Relaxed structures: Fd-3m Mg2GeO4(111) on Pn-3m Cu2O(111)

2 cells of Mg2GeO4(111) on 2 of Cu2O(111), with [1-10] along [10-1]; the film is strained by +3.1% and +3.1% in the plane and −1.6% along its normal. The learned potential PET-MAD placed the film on the substrate, for up to three pairs of terminations. DFT then relaxed up to 6 Å on each side of the interface, with the rest of the substrate held and the rest of the film rigid, and the same atoms of each slab alone.

The interface (72 Cu, 16 Ge, 32 Mg and 100 O atoms), relaxed in r2SCAN+rVV10:
220
Lattice="5.996 0 0 0 10.3853 0 0 0 53.76" pbc="T T F"
O 3 1.224 6.764
O 0.002 6.417 6.764
Cu 1.522 0.423 7.42
Cu 4.491 0.457 7.434
Cu 2.971 2.905 7.43
Cu 1.493 5.65 7.434
Cu 4.52 5.616 7.42
Cu 5.969 8.097 7.43
Cu 0.071 2.359 7.656
Cu 3.069 7.552 7.656
O 2.999 4.689 7.92
O 0.001 9.882 7.92
O 5.981 3.45 9.206
O 2.983 8.642 9.206
Cu 3.003 4.962 9.757
Cu 5.989 5.174 9.785
Cu 0.005 10.155 9.757
Cu 2.991 10.367 9.785
Cu 1.473 2.615 9.886
Cu 4.501 2.601 9.872
Cu 1.503 7.794 9.872
Cu 4.471 7.808 9.886
O 2.986 1.71 10.393
O 5.984 6.903 10.393
O 0 0 11.591
O 2.998 5.193 11.591
Cu 0 1.731 12.203
Cu 2.998 1.731 12.203
Cu 1.499 4.327 12.203
Cu 4.497 4.327 12.203
Cu 0 6.923 12.203
Cu 2.998 6.923 12.203
Cu 1.499 9.52 12.203
Cu 4.497 9.52 12.203
O 0 3.462 12.815
O 2.998 8.654 12.815
O 2.998 1.731 14.039
O 0 6.923 14.039
Cu 1.499 0.865 14.651
Cu 4.497 0.865 14.651
Cu 0 3.462 14.651
Cu 2.998 3.462 14.651
Cu 1.499 6.058 14.651
Cu 4.497 6.058 14.651
Cu 0 8.654 14.651
Cu 2.998 8.654 14.651
O 0 0 15.262
O 2.998 5.193 15.262
O 0 3.462 16.486
O 2.998 8.654 16.486
Cu 0 0 17.098
Cu 2.998 0 17.098
Cu 1.499 2.596 17.098
Cu 4.497 2.596 17.098
Cu 0 5.193 17.098
Cu 2.998 5.193 17.098
Cu 1.499 7.789 17.098
Cu 4.497 7.789 17.098
O 2.998 1.731 17.71
O 0 6.923 17.71
O 0 0 18.934
O 2.998 5.193 18.934
Cu 0 1.731 19.546
Cu 2.998 1.731 19.546
Cu 1.499 4.327 19.546
Cu 4.497 4.327 19.546
Cu 0 6.923 19.546
Cu 2.998 6.923 19.546
Cu 1.499 9.52 19.546
Cu 4.497 9.52 19.546
O 0 3.462 20.158
O 2.998 8.654 20.158
O 2.998 1.731 21.382
O 0 6.923 21.382
Cu 1.499 0.865 21.994
Cu 4.497 0.865 21.994
Cu 0 3.462 21.994
Cu 2.998 3.462 21.994
Cu 1.499 6.058 21.994
Cu 4.497 6.058 21.994
Cu 0 8.654 21.994
Cu 2.998 8.654 21.994
O 5.994 0.003 22.617
O 3.003 5.191 22.629
O 5.991 3.434 23.825
O 2.936 8.654 23.797
Cu 1.411 7.758 24.317
Cu 4.482 2.571 24.352
Cu 5.925 5.164 24.402
Cu 4.42 7.799 24.442
Cu 1.483 2.573 24.463
Cu 2.731 5.223 24.46
Cu 0.096 10.285 24.456
Cu 3.06 10.343 24.493
O 3.015 1.71 24.986
O 5.91 6.899 24.97
O 2.311 5.416 26.239
Cu 2.84 7.309 26.347
O 0.3 10.007 26.25
Cu 4.481 9.25 26.544
Cu 3.272 1.945 26.779
Cu 0.203 7.25 26.766
Cu 2.042 9.586 26.919
Cu 1.215 4.082 26.992
Cu 0.47 1.24 27.071
Cu 3.891 5.178 27.126
O 0.678 2.669 28.12
O 5.371 4.946 28.081
O 3.443 9.27 28.243
O 3.568 2.22 28.53
O 0.532 7.649 28.513
Mg 5.093 3.276 29.181
Mg 0.406 5.842 29.426
Mg 3.57 0.55 29.507
Mg 2.027 3.054 29.474
Mg 2.054 8.409 29.511
Mg 4.983 8.419 29.471
O 3.534 4.11 30.525
O 2.072 6.631 30.515
O 2.04 1.376 30.619
O 5.109 1.414 30.571
O 0.575 4.089 30.564
O 4.948 6.691 30.585
O 0.533 9.314 30.568
O 3.547 9.246 30.69
Ge 3.518 5.775 31.148
Ge 0.551 0.602 31.2
Mg 3.617 2.362 31.715
Mg 0.531 7.524 31.752
Ge 0.57 4.073 32.342
Ge 3.556 9.263 32.45
O 2.05 3.208 32.904
O 5.083 3.218 32.916
O 0.553 5.79 32.907
O 3.538 5.795 32.942
O 2.057 8.396 32.942
O 0.554 0.596 32.984
O 3.562 0.599 32.953
O 5.048 8.397 32.956
Mg 2.054 1.469 34.109
Mg 5.053 1.47 34.108
Mg 3.552 4.065 34.109
Mg 2.055 6.663 34.108
Mg 5.052 6.662 34.109
Mg 0.554 9.257 34.109
O 3.56 2.338 35.249
O 0.562 7.531 35.249
O 0.566 2.348 35.283
O 2.021 4.912 35.269
O 5.069 4.935 35.282
O 3.564 7.54 35.283
O 2.071 10.127 35.282
O 5.019 10.105 35.269
Ge 0.549 4.062 35.848
Ge 3.547 9.255 35.848
Mg 0.555 0.603 36.444
Mg 3.553 5.795 36.444
Ge 3.559 2.337 37.039
Ge 0.561 7.53 37.039
O 2.085 1.488 37.617
O 5.035 1.464 37.604
O 0.548 4.06 37.639
O 3.54 4.052 37.605
O 2.037 6.657 37.604
O 5.083 6.681 37.617
O 0.542 9.245 37.605
O 3.546 9.252 37.639
Mg 0.554 2.334 38.781
Mg 2.054 4.931 38.78
Mg 5.053 4.932 38.779
Mg 3.552 7.527 38.781
Mg 2.055 10.124 38.779
Mg 5.052 10.123 38.78
O 0.562 0.608 39.92
O 5.019 3.182 39.941
O 3.56 5.8 39.92
O 2.021 8.374 39.941
O 3.564 0.617 39.954
O 2.071 3.204 39.953
O 0.566 5.809 39.954
O 5.069 8.396 39.953
Ge 3.547 2.331 40.519
Ge 0.549 7.524 40.519
Mg 0.555 4.065 41.116
Mg 3.553 9.257 41.116
Ge 0.561 0.607 41.711
Ge 3.559 5.799 41.711
O 0.584 2.316 42.241
O 2.068 4.985 42.224
O 5.066 4.991 42.233
O 3.62 2.322 42.265
O 3.538 7.509 42.286
O 2.012 10.115 42.314
O 0.49 7.558 42.359
O 5.102 10.111 42.371
Mg 2.171 3.273 43.34
Mg 5.123 3.203 43.401
Mg 2.057 8.298 43.42
Mg 3.565 0.654 43.503
Mg 0.497 5.813 43.493
Mg 4.88 8.309 43.567
O 3.699 4.093 44.376
O 0.68 4.08 44.466
O 3.401 9.297 44.541
O 2.162 1.737 44.592
O 5.035 1.62 44.677
O 1.973 6.604 44.705
O 4.902 6.672 44.825
Ge 3.442 5.634 45.181
Ge 0.624 1.297 45.38
O 0.844 9.934 45.567
Mg 3.56 2.359 45.961
Ge 0.946 4.164 46.237
Ge 2.623 9.596 46.197
Mg 0.77 7.065 46.401
O 2.725 4.549 46.543
O 0.606 2.478 46.739
O 3.287 0.641 46.847
O 0.064 5.394 47.011
O 2.265 8.138 47.002

The strained slab of Fd-3m Mg2GeO4(111) alone (16 Ge, 32 Mg and 64 O atoms), relaxed in r2SCAN+rVV10:
112
Lattice="5.996 0 0 0 10.3853 0 0 0 32" pbc="T T F"
O 0.542 4.093 6.615
O 3.54 2.279 6.861
O 0.544 7.611 6.893
Mg 2.007 3.252 7.545
Mg 5.072 3.253 7.543
Mg 0.543 5.753 7.572
Mg 1.929 8.35 7.934
Mg 5.154 8.35 7.934
Mg 3.541 0.777 7.951
O 3.542 9.274 8.748
O 3.542 4.16 8.831
O 2.106 6.634 8.913
O 4.977 6.633 8.912
O 1.974 1.47 8.951
O 5.108 1.471 8.952
O 0.544 9.368 8.977
O 0.545 4.107 9.065
Ge 3.542 5.774 9.524
Ge 0.543 0.667 9.586
Mg 3.543 2.497 10.04
Mg 0.544 7.386 10.099
Ge 3.543 9.265 10.667
Ge 0.546 4.07 10.775
O 3.542 0.572 11.207
O 2.07 8.404 11.213
O 5.016 8.402 11.208
O 2.051 3.21 11.322
O 5.037 3.214 11.327
O 0.544 5.807 11.347
O 3.541 5.8 11.316
O 0.543 0.611 11.367
Mg 2.043 1.476 12.461
Mg 5.042 1.477 12.461
Mg 3.541 4.072 12.462
Mg 2.044 6.67 12.461
Mg 5.041 6.669 12.461
Mg 0.543 9.264 12.462
O 3.549 2.346 13.601
O 0.555 2.355 13.636
O 2.01 4.92 13.622
O 5.058 4.942 13.634
O 0.551 7.538 13.601
O 3.553 7.547 13.636
O 2.06 10.135 13.634
O 5.008 10.112 13.622
Ge 0.538 4.069 14.201
Ge 3.536 9.262 14.201
Mg 0.544 0.61 14.797
Mg 3.542 5.803 14.797
Ge 3.548 2.345 15.392
Ge 0.55 7.537 15.392
O 2.074 1.495 15.97
O 5.024 1.472 15.957
O 0.536 4.067 15.992
O 3.529 4.059 15.958
O 2.026 6.664 15.957
O 5.072 6.688 15.97
O 0.531 9.252 15.958
O 3.534 9.26 15.992
Mg 0.543 2.341 17.133
Mg 2.043 4.938 17.133
Mg 5.042 4.939 17.132
Mg 3.541 7.534 17.133
Mg 2.044 10.132 17.132
Mg 5.041 10.13 17.133
O 0.551 0.615 18.273
O 3.553 0.624 18.307
O 2.06 3.211 18.306
O 5.008 3.189 18.294
O 0.555 5.816 18.307
O 3.549 5.807 18.273
O 2.01 8.381 18.294
O 5.058 8.404 18.306
Ge 3.536 2.338 18.872
Ge 0.538 7.531 18.872
Mg 0.544 4.072 19.469
Mg 3.542 9.264 19.469
Ge 0.55 0.614 20.064
Ge 3.548 5.806 20.064
O 0.573 2.323 20.593
O 3.609 2.329 20.618
O 2.057 4.992 20.577
O 5.055 4.998 20.586
O 3.527 7.516 20.639
O 0.479 7.565 20.712
O 2.001 10.122 20.666
O 5.091 10.119 20.724
Mg 2.16 3.28 21.692
Mg 5.112 3.21 21.754
Mg 0.486 5.821 21.846
Mg 2.046 8.305 21.773
Mg 3.554 0.661 21.856
Mg 4.869 8.316 21.919
O 3.688 4.1 22.729
O 0.669 4.087 22.819
O 2.151 1.744 22.944
O 3.39 9.304 22.893
O 5.024 1.627 23.029
O 1.962 6.612 23.057
O 4.891 6.679 23.178
Ge 3.431 5.641 23.533
Ge 0.613 1.304 23.733
O 0.833 9.941 23.92
Mg 3.549 2.366 24.314
Ge 2.612 9.603 24.549
Ge 0.934 4.171 24.59
Mg 0.759 7.072 24.753
O 2.713 4.556 24.896
O 0.595 2.485 25.092
O 3.276 0.648 25.2
O 0.053 5.401 25.363
O 2.254 8.145 25.355

The interface (72 Cu, 16 Ge, 32 Mg and 100 O atoms), relaxed in r2SCAN+rVV10:
220
Lattice="5.996 0 0 0 10.3853 0 0 0 53.76" pbc="T T F"
O 3 1.224 7.095
O 0.002 6.417 7.095
Cu 1.522 0.423 7.75
Cu 4.52 5.616 7.75
Cu 4.491 0.457 7.765
Cu 2.971 2.905 7.76
Cu 1.493 5.65 7.765
Cu 5.969 8.097 7.76
Cu 0.071 2.359 7.986
Cu 3.069 7.552 7.986
O 2.999 4.689 8.25
O 0.001 9.882 8.25
O 5.981 3.45 9.537
O 2.983 8.642 9.537
Cu 3.003 4.962 10.087
Cu 5.989 5.174 10.115
Cu 0.005 10.155 10.087
Cu 2.991 10.367 10.115
Cu 1.473 2.615 10.217
Cu 4.501 2.601 10.202
Cu 1.503 7.794 10.202
Cu 4.471 7.808 10.217
O 2.986 1.71 10.723
O 5.984 6.903 10.723
O 0 0 11.921
O 2.998 5.193 11.921
Cu 0 1.731 12.533
Cu 2.998 1.731 12.533
Cu 1.499 4.327 12.533
Cu 4.497 4.327 12.533
Cu 0 6.923 12.533
Cu 2.998 6.923 12.533
Cu 1.499 9.52 12.533
Cu 4.497 9.52 12.533
O 0 3.462 13.145
O 2.998 8.654 13.145
O 2.998 1.731 14.369
O 0 6.923 14.369
Cu 1.499 0.865 14.981
Cu 4.497 0.865 14.981
Cu 0 3.462 14.981
Cu 2.998 3.462 14.981
Cu 1.499 6.058 14.981
Cu 4.497 6.058 14.981
Cu 0 8.654 14.981
Cu 2.998 8.654 14.981
O 0 0 15.593
O 2.998 5.193 15.593
O 0 3.462 16.817
O 2.998 8.654 16.817
Cu 0 0 17.428
Cu 2.998 0 17.428
Cu 1.499 2.596 17.428
Cu 4.497 2.596 17.428
Cu 0 5.193 17.428
Cu 2.998 5.193 17.428
Cu 1.499 7.789 17.428
Cu 4.497 7.789 17.428
O 2.998 1.731 18.04
O 0 6.923 18.04
O 0 0 19.264
O 2.998 5.193 19.264
Cu 0 1.731 19.876
Cu 2.998 1.731 19.876
Cu 1.499 4.327 19.876
Cu 4.497 4.327 19.876
Cu 0 6.923 19.876
Cu 2.998 6.923 19.876
Cu 1.499 9.52 19.876
Cu 4.497 9.52 19.876
O 0 3.462 20.488
O 2.998 8.654 20.488
O 2.998 1.731 21.712
O 0 6.923 21.712
Cu 1.499 0.865 22.324
Cu 4.497 0.865 22.324
Cu 0 3.462 22.324
Cu 2.998 3.462 22.324
Cu 1.499 6.058 22.324
Cu 4.497 6.058 22.324
Cu 0 8.654 22.324
Cu 2.998 8.654 22.324
O 3 5.194 22.857
O 5.995 0 22.978
O 5.941 3.506 24.142
O 3.029 8.585 24.132
Cu 3.05 10.381 24.641
Cu 4.405 2.6 24.687
Cu 2.882 5.092 24.661
Cu 1.476 7.684 24.716
Cu 0.037 0.042 24.843
Cu 1.455 2.585 24.75
Cu 5.94 5.241 24.832
Cu 4.568 7.741 24.777
O 2.952 1.688 25.416
O 0.016 6.924 25.618
O 2.738 5.003 26.467
Cu 1.694 9.431 26.571
Cu 5.827 1.898 26.684
O 0.184 0.069 26.774
Cu 2.976 6.76 26.773
Cu 4.639 9.466 26.91
Cu 4.258 4.217 26.992
Cu 1.207 4.253 27.052
O 3.124 8.509 27.194
Cu 3.111 1.606 27.307
Cu 0.034 6.786 27.526
O 5.714 3.434 27.648
Mg 0.976 0.527 28.78
Mg 2.602 8.458 29.047
O 2.824 1.36 29.224
O 0.065 6.754 29.406
O 5.54 1.449 29.585
Mg 5.695 3.361 29.61
O 1.322 4.338 29.64
O 4.241 9.301 29.641
O 2.899 6.738 29.721
O 1.198 9.398 29.844
O 4.083 4.199 29.991
Ge 4.207 0.531 30.219
Mg 2.565 3.053 30.194
Ge 1.43 5.978 30.248
Mg 4.618 7.509 30.582
Ge 1.224 9.441 31.603
Ge 4.277 4.378 31.727
O 1.229 0.76 32.036
O 4.157 0.79 31.965
O 5.744 3.442 31.992
O 1.264 5.997 32.028
O 2.71 8.593 32.048
O 5.724 8.552 32.029
O 2.801 3.425 32.125
O 4.31 6.093 32.08
Mg 5.762 1.688 33.096
Mg 2.677 1.649 33.184
Mg 1.237 4.236 33.165
Mg 2.757 6.905 33.173
Mg 5.757 6.897 33.242
Mg 4.211 9.424 33.167
O 1.246 2.537 34.338
O 4.244 7.73 34.338
O 4.248 2.546 34.373
O 2.756 5.133 34.371
O 5.704 5.111 34.359
O 1.25 7.739 34.373
O 2.706 10.303 34.359
O 5.754 10.326 34.371
Ge 4.231 4.26 34.938
Ge 1.233 9.453 34.938
Mg 4.238 0.801 35.534
Mg 1.24 5.994 35.534
Ge 1.245 2.536 36.129
Ge 4.243 7.728 36.129
O 2.721 1.663 36.693
O 5.768 1.687 36.707
O 1.226 4.25 36.695
O 4.23 4.258 36.728
O 2.77 6.879 36.707
O 5.719 6.855 36.693
O 4.224 9.443 36.695
O 1.232 9.451 36.728
Mg 4.236 2.532 37.87
Mg 2.739 5.13 37.869
Mg 5.736 5.129 37.87
Mg 1.238 7.725 37.87
Mg 2.738 10.322 37.87
Mg 5.737 10.323 37.869
O 1.25 0.815 39.044
O 4.244 0.806 39.01
O 2.706 3.38 39.03
O 5.754 3.402 39.043
O 1.246 5.999 39.01
O 4.248 6.008 39.044
O 2.756 8.595 39.043
O 5.704 8.573 39.03
Ge 1.233 2.529 39.609
Ge 4.231 7.722 39.609
Mg 4.238 4.263 40.206
Mg 1.24 9.456 40.206
Ge 4.243 0.805 40.801
Ge 1.245 5.998 40.801
O 1.232 2.527 41.4
O 4.224 2.519 41.366
O 2.721 5.124 41.365
O 5.768 5.148 41.379
O 1.226 7.712 41.366
O 4.23 7.72 41.4
O 2.77 10.341 41.379
O 5.719 10.317 41.365
Mg 2.733 3.38 42.504
Mg 1.185 0.827 42.572
Mg 5.76 3.393 42.568
Mg 4.279 6.013 42.599
Mg 2.738 8.557 42.595
Mg 5.702 8.574 42.599
O 2.636 1.731 43.676
O 5.656 1.679 43.651
O 1.306 4.155 43.672
O 4.267 4.279 43.719
O 2.783 6.831 43.696
O 5.853 6.791 43.714
O 4.186 9.529 43.676
O 1.202 9.478 43.809
Ge 4.141 0.919 44.056
Ge 1.375 5.859 44.052
Mg 1.496 2.648 45.246
Ge 4.313 4.165 45.521
Mg 4.006 9.226 45.629
Ge 1.082 9.583 45.596
Mg 5.61 6.848 45.685
O 3.997 0.693 45.791
O 1.191 5.858 45.809
O 5.794 3.398 46.07
O 0.941 0.819 46.195
O 3.052 3.256 46.218
O 5.692 8.656 46.199
O 4.203 5.791 46.269
O 2.384 8.606 46.336
Mg 2.609 6.714 46.575
Mg 5.259 1.705 46.69

The strained slab of Fd-3m Mg2GeO4(111) alone (16 Ge, 32 Mg and 64 O atoms), relaxed in r2SCAN+rVV10:
112
Lattice="5.996 0 0 0 10.3853 0 0 0 30.72" pbc="T T F"
Mg 2.302 8.563 6.532
Mg 5.617 3.528 6.736
O 5.389 1.636 6.9
O 2.702 1.606 7.036
O 1.215 4.468 6.95
O 0.001 6.971 7.026
O 3.961 9.44 7.038
O 2.772 6.862 7.162
O 4.186 4.411 7.448
O 1.017 9.537 7.444
Mg 1.014 1.008 7.614
Mg 2.611 3.413 7.567
Ge 4.081 0.674 7.651
Ge 1.289 6.096 7.715
Mg 4.471 7.597 8.027
Ge 4.375 4.395 9.205
Ge 1.166 9.312 9.186
O 4.211 0.772 9.441
O 5.792 3.412 9.513
O 2.859 3.462 9.546
O 1.27 5.972 9.523
O 1.196 0.707 9.559
O 4.301 6.097 9.585
O 5.648 8.521 9.584
O 2.692 8.554 9.568
Mg 2.71 1.669 10.649
Mg 5.746 1.69 10.65
Mg 1.276 4.235 10.646
Mg 2.765 6.858 10.682
Mg 5.741 6.865 10.739
Mg 4.193 9.42 10.678
O 1.245 2.527 11.842
O 4.243 7.72 11.842
O 4.247 2.536 11.876
O 2.754 5.123 11.875
O 5.702 5.101 11.862
O 1.249 7.729 11.876
O 2.704 10.293 11.862
O 5.752 10.316 11.875
Ge 4.23 4.25 12.441
Ge 1.232 9.443 12.441
Mg 4.236 0.791 13.038
Mg 1.238 5.984 13.038
Ge 1.244 2.526 13.633
Ge 4.242 7.718 13.633
O 2.72 1.653 14.197
O 5.766 1.677 14.21
O 1.225 4.24 14.198
O 4.229 4.248 14.232
O 5.718 6.845 14.197
O 2.768 6.869 14.21
O 1.231 9.441 14.232
O 4.223 9.433 14.198
Mg 4.235 2.522 15.374
Mg 2.738 5.12 15.373
Mg 5.735 5.119 15.373
Mg 1.237 7.715 15.374
Mg 2.737 10.312 15.373
Mg 5.736 10.313 15.373
O 1.249 0.805 16.547
O 4.243 0.796 16.513
O 2.704 3.37 16.534
O 5.752 3.392 16.546
O 1.245 5.989 16.513
O 4.247 5.998 16.547
O 2.754 8.585 16.546
O 5.702 8.563 16.534
Ge 1.232 2.519 17.112
Ge 4.23 7.712 17.112
Mg 4.236 4.253 17.709
Mg 1.238 9.446 17.709
Ge 4.242 0.795 18.304
Ge 1.244 5.988 18.304
O 1.231 2.517 18.903
O 4.223 2.51 18.87
O 2.72 5.114 18.868
O 5.766 5.138 18.882
O 1.225 7.702 18.87
O 4.229 7.71 18.903
O 2.768 10.331 18.882
O 5.718 10.307 18.868
Mg 2.732 3.37 20.008
Mg 1.184 0.817 20.075
Mg 5.758 3.382 20.072
Mg 4.278 6.003 20.102
Mg 2.737 8.547 20.098
Mg 5.7 8.564 20.102
O 2.635 1.721 21.18
O 5.654 1.669 21.154
O 1.304 4.145 21.176
O 4.266 4.269 21.223
O 2.782 6.821 21.199
O 5.851 6.781 21.217
O 4.184 9.519 21.179
O 1.2 9.468 21.312
Ge 4.14 0.909 21.559
Ge 1.373 5.849 21.555
Mg 1.495 2.638 22.749
Ge 4.312 4.155 23.024
Mg 4.005 9.216 23.132
Ge 1.081 9.573 23.1
Mg 5.609 6.838 23.188
O 3.996 0.683 23.294
O 1.19 5.848 23.313
O 5.793 3.388 23.574
O 0.94 0.809 23.698
O 3.05 3.246 23.722
O 5.69 8.646 23.702
O 4.202 5.781 23.772
O 2.382 8.596 23.839
Mg 2.608 6.704 24.078
Mg 5.258 1.695 24.193

The interface (72 Cu, 16 Ge, 32 Mg and 100 O atoms), relaxed in r2SCAN+rVV10:
220
Lattice="5.996 0 0 0 10.3853 0 0 0 53.76" pbc="T T F"
O 3 1.224 6.863
O 0.002 6.417 6.863
Cu 1.522 0.423 7.518
Cu 4.491 0.457 7.533
Cu 2.971 2.905 7.528
Cu 1.493 5.65 7.533
Cu 4.52 5.616 7.518
Cu 5.969 8.097 7.528
Cu 0.071 2.359 7.754
Cu 3.069 7.552 7.754
O 2.999 4.689 8.018
O 0.001 9.882 8.018
O 5.981 3.45 9.305
O 2.983 8.642 9.305
Cu 3.003 4.962 9.855
Cu 5.989 5.174 9.883
Cu 0.005 10.155 9.855
Cu 2.991 10.367 9.883
Cu 1.473 2.615 9.985
Cu 4.501 2.601 9.97
Cu 1.503 7.794 9.97
Cu 4.471 7.808 9.985
O 2.986 1.71 10.492
O 5.984 6.903 10.492
O 0 0 11.689
O 2.998 5.193 11.689
Cu 0 1.731 12.301
Cu 2.998 1.731 12.301
Cu 1.499 4.327 12.301
Cu 4.497 4.327 12.301
Cu 0 6.923 12.301
Cu 2.998 6.923 12.301
Cu 1.499 9.52 12.301
Cu 4.497 9.52 12.301
O 0 3.462 12.913
O 2.998 8.654 12.913
O 2.998 1.731 14.137
O 0 6.923 14.137
Cu 1.499 0.865 14.749
Cu 4.497 0.865 14.749
Cu 0 3.462 14.749
Cu 2.998 3.462 14.749
Cu 1.499 6.058 14.749
Cu 4.497 6.058 14.749
Cu 0 8.654 14.749
Cu 2.998 8.654 14.749
O 0 0 15.361
O 2.998 5.193 15.361
O 0 3.462 16.585
O 2.998 8.654 16.585
Cu 0 0 17.197
Cu 2.998 0 17.197
Cu 1.499 2.596 17.197
Cu 4.497 2.596 17.197
Cu 0 5.193 17.197
Cu 2.998 5.193 17.197
Cu 1.499 7.789 17.197
Cu 4.497 7.789 17.197
O 2.998 1.731 17.808
O 0 6.923 17.808
O 0 0 19.032
O 2.998 5.193 19.032
Cu 0 1.731 19.644
Cu 2.998 1.731 19.644
Cu 1.499 4.327 19.644
Cu 4.497 4.327 19.644
Cu 0 6.923 19.644
Cu 2.998 6.923 19.644
Cu 1.499 9.52 19.644
Cu 4.497 9.52 19.644
O 0 3.462 20.256
O 2.998 8.654 20.256
O 2.998 1.731 21.48
O 0 6.923 21.48
Cu 1.499 0.865 22.092
Cu 4.497 0.865 22.092
Cu 0 3.462 22.092
Cu 2.998 3.462 22.092
Cu 1.499 6.058 22.092
Cu 4.497 6.058 22.092
Cu 0 8.654 22.092
Cu 2.998 8.654 22.092
O 2.994 5.192 22.688
O 0.004 10.382 22.728
O 0.006 3.485 23.914
O 3.004 8.646 23.916
Cu 4.514 2.55 24.393
Cu 4.479 7.706 24.418
Cu 1.492 2.618 24.499
Cu 3.03 5.249 24.52
Cu 5.895 0.071 24.577
Cu 2.942 10.314 24.638
Cu 0.05 5.13 24.718
Cu 1.54 7.846 24.654
O 2.995 1.707 24.981
O 0.002 6.921 25.048
O 3.122 5.325 26.306
O 5.741 0.16 26.38
Cu 3.161 2.599 26.576
Cu 5.844 7.907 26.583
Cu 1.651 9.613 26.814
Cu 1.426 4.44 26.943
Cu 4.795 4.48 26.983
Cu 3.079 7.098 27.135
Cu 5.936 1.826 27.205
Cu 4.169 10.214 27.432
O 0.079 3.453 28.143
O 1.548 0.83 28.206
O 3.128 8.711 28.197
O 3.074 3.217 28.33
O 1.566 6.042 28.308
O 4.675 6.028 28.333
O 0.095 8.458 28.334
Ge 3.101 1.485 28.868
Ge 0.126 6.79 28.97
Mg 3.105 5.081 29.254
Mg 0.243 10.19 29.317
Ge 0.093 3.386 29.979
Ge 3.131 8.572 30.01
O 0.065 1.651 30.471
O 1.572 4.231 30.539
O 4.611 4.228 30.548
O 4.62 9.448 30.53
O 3.111 6.872 30.557
O 1.645 9.417 30.579
O 3.07 1.615 30.668
O 0.112 6.84 30.736
Mg 4.598 0.776 31.728
Mg 3.092 3.371 31.717
Mg 1.585 0.777 31.757
Mg 1.619 5.962 31.758
Mg 4.588 5.958 31.752
Mg 0.107 8.577 31.779
O 1.565 2.518 32.911
O 4.616 2.515 32.915
O 0.1 5.076 32.931
O 3.1 5.093 32.892
O 1.622 7.711 32.94
O 4.572 7.719 32.926
O 0.099 10.303 32.892
O 3.1 10.271 32.927
Ge 0.093 3.372 33.489
Ge 3.098 8.568 33.495
Mg 3.095 1.642 34.084
Mg 0.097 6.834 34.084
Ge 3.101 5.1 34.679
Ge 0.103 10.292 34.679
O 1.579 0.78 35.243
O 3.082 3.385 35.245
O 4.577 5.973 35.243
O 0.084 8.578 35.245
O 4.625 0.756 35.257
O 0.09 3.377 35.278
O 1.627 5.949 35.257
O 3.088 8.57 35.278
Mg 1.596 2.506 36.42
Mg 4.595 2.505 36.419
Mg 0.096 5.103 36.42
Mg 1.597 7.698 36.419
Mg 4.594 7.699 36.42
Mg 3.094 10.296 36.42
O 0.108 1.628 37.594
O 3.102 1.637 37.56
O 1.613 4.233 37.593
O 4.561 4.256 37.58
O 0.104 6.83 37.56
O 3.106 6.821 37.594
O 1.563 9.448 37.58
O 4.611 9.426 37.593
Ge 3.089 5.106 38.159
Ge 0.091 10.299 38.159
Mg 0.097 3.373 38.755
Mg 3.095 8.565 38.755
Ge 3.101 1.638 39.351
Ge 0.103 6.83 39.351
O 1.627 2.487 39.928
O 4.577 2.511 39.915
O 0.084 5.116 39.916
O 3.088 5.108 39.95
O 1.579 7.704 39.915
O 4.625 7.68 39.928
O 0.09 10.301 39.95
O 3.082 10.309 39.916
Mg 0.096 1.642 41.092
Mg 1.597 4.236 41.091
Mg 4.594 4.237 41.091
Mg 3.094 6.834 41.092
Mg 1.596 9.43 41.091
Mg 4.595 9.429 41.091
O 0.094 3.374 42.189
O 1.599 5.974 42.224
O 4.585 5.971 42.232
O 0.097 8.566 42.207
O 3.094 8.562 42.243
O 1.615 0.777 42.346
O 4.567 0.779 42.341
O 3.095 3.334 42.345
Ge 0.095 6.829 42.78
Ge 3.091 1.639 42.883
Mg 3.092 5.251 43.508
Mg 0.095 10.147 43.455
Ge 0.09 3.436 43.97
Ge 3.091 8.53 44.037
O 0.101 6.867 44.492
O 0.09 1.752 44.578
O 1.524 4.242 44.596
O 4.653 4.241 44.601
O 1.654 9.392 44.647
O 4.531 9.392 44.646
O 3.091 6.912 44.724
O 3.089 1.65 44.813
Mg 1.479 0.731 45.615
Mg 4.701 0.731 45.615
Mg 3.087 3.535 45.592
Mg 1.544 6.002 45.98
Mg 4.602 6.011 46.001
Mg 0.09 8.52 45.962
O 3.074 5.029 46.687
O 0.092 10.376 46.661
O 0.079 6.857 46.915
